Relaxed surfaces of ZrSiO (Cmcm)

Miller indices refer to the conventional cell with roughly a = 3.6 Å, b = 11.2 Å, c = 3.8 Å. A slab's termination, or an adsorbate's site, needn't be the most stable one. Unless it was free, the lattice is the bulk crystal's, which may come from another functional.

A (041) slab (20 O, 20 Si and 20 Zr atoms), relaxed in r2SCAN:
60
Lattice="7.3655 0 0 -1.8414 9.7 0 0 0 25.6337" pbc="T T F"
O 0.033 5.908 7.523
O 3.642 5.882 7.526
Si -0.016 0.427 7.76
Si 3.695 0.421 7.767
Si 4.197 2.644 7.82
Si 6.826 2.645 7.812
Zr -0.017 8.053 8.013
Zr 3.695 8.022 8.052
Zr 5.523 5.08 8.372
Zr 1.834 5.203 8.397
O 1.831 7.322 8.63
O 5.529 7.267 8.616
Zr 5.525 0.978 10.017
O -0.012 8.397 10.042
Zr 1.831 0.93 10.102
Si 0.01 3.146 10.069
Si 3.668 3.147 10.081
O 3.69 8.403 10.061
Si -0.006 5.386 10.505
Si 3.682 5.389 10.498
Zr 1.84 7.617 10.909
Zr 5.521 7.63 10.926
O 0.011 0.204 11.027
O 3.664 0.207 11.014
O 1.839 1.444 12.35
O 5.52 1.429 12.371
Zr 5.52 3.606 12.5
Zr 1.84 3.653 12.539
Si -0.001 5.886 12.696
Si 3.678 5.894 12.688
Si 0 8.15 12.986
Si 3.68 8.159 12.983
Zr 3.678 0.69 13.138
Zr -0.004 0.739 13.175
O -0.003 2.915 13.309
O 3.681 2.901 13.323
O 5.508 4.141 14.649
O 1.854 4.136 14.662
Zr 5.521 6.415 14.749
Zr 1.841 6.428 14.769
Si -0.003 8.651 15.177
Si 3.684 8.665 15.172
Si 1.85 1.198 15.569
Si 5.506 1.199 15.639
Zr 3.688 3.414 15.573
O -0.013 5.641 15.615
O 3.691 5.648 15.634
Zr -0.006 3.366 15.658
O 1.847 6.722 17.047
O 5.512 6.777 17.058
Zr 1.842 8.842 17.279
Zr 5.52 8.964 17.304
Zr -0.019 6.022 17.624
Zr 3.695 5.992 17.663
Si 1.383 1.691 17.843
Si 6.119 1.708 17.881
Si 1.832 3.928 17.906
Si 5.541 3.912 17.919
O 3.642 8.141 18.153
O 0.031 8.159 18.151
